Relaxed structures from a DFT study of gaseous CoO; name: cobalt monoxide

They can include metastable forms and fragments. An ion may have rearranged or come apart. Learned potentials proposed many of the starting structures.

The neutral form of CoO (1 Co and 1 O atoms, quartet), relaxed in ωB97X-D3(BJ):
2
pbc="F F F"
Co 0.679 -0.256 -0.351
O -0.679 0.256 0.351

The cation of CoO (1 Co and 1 O atoms, charge +1, quintet), relaxed in ωB97X-D3(BJ):
2
pbc="F F F"
Co 0.691 -0.231 -0.361
O -0.691 0.231 0.361

The anion of CoO (1 Co and 1 O atoms, charge -1, quintet), relaxed in ωB97X-D3(BJ):
2
pbc="F F F"
Co 0.708 -0.237 -0.37
O -0.708 0.237 0.37
